Computed properties of Zn4ZrN4 (P-43m)

This crystal was built from Mg4ZrN4 (P-43m; itself a randomly generated crystal) by replacing Mg by Zn.

VASP relaxed the cell in PBE, with PBE PAW potentials (N, Zn, Zr_sv), a 520 eV cutoff, Gaussian smearing of 0.02 eV. That geometry also served for the hybrid HSE06@PBE (GPAW) and r2SCAN (GPAW). A copy was also relaxed with the machine-learned potential MACE-MPA-0.

Computing times, on virtual CPUs of a shared server
Method | k-points | One run
PBE (VASP) | 5×5×5 | not given
r2SCAN (GPAW) | 5×5×5 | 7.1 min on 2 CPUs
HSE06@PBE (GPAW) | 3×3×3 | 1.8 min on 2 CPUs
MACE-MPA-0 | n/a | under 1 s on 1 CPU
One run is the wall time to compute the 9-atom cell from scratch, at fixed geometry with those k-points, plus any analysis of its bands, orbitals and charges, which differs between methods.

The HSE06@PBE k-mesh misses a band edge, which was reached by a step of 0.14 eV along the PBE bands.

The crystal is cubic (P-43m). Its primitive cell in extended XYZ format, in Å:
9
Lattice="4.8814 0 0 0 4.8814 0 0 0 4.8814" pbc="T T T"
N 1.215 3.666 3.666
N 1.215 1.215 1.215
N 3.666 1.215 3.666
N 3.666 3.666 1.215
Zn 0 2.441 0
Zn 0 0 2.441
Zn 2.441 0 0
Zn 0 0 0
Zr 2.441 2.441 2.441

Zr has 4 N at 2.12 Å.

At 0 K, PBE finds no imaginary vibration at the zone centre.

Property | Method and value
Band gap (eV) | PBE gives 1.36, HSE06@PBE gives 2.53, r2SCAN gives 1.73
Formation energy (eV/atom) | PBE gives −0.212, MACE-MPA-0 gives −0.257
Volume per atom (Å³) | PBE gives 12.92, MACE-MPA-0 gives 12.86
Mean static permittivity | PBE gives 17.4
Bulk modulus (GPa) | PBE gives 149, MACE-MPA-0 gives 142
Harmonic-mean electron mass (m_e) | PBE gives 0.314, r2SCAN gives 0.331
Mean electronic permittivity | PBE gives 7.56
Shear modulus (GPa) | PBE gives 63, MACE-MPA-0 gives 59

In PBE the gap is indirect; the valence edge is mainly N p; the conduction edge is mainly N s and Zn s.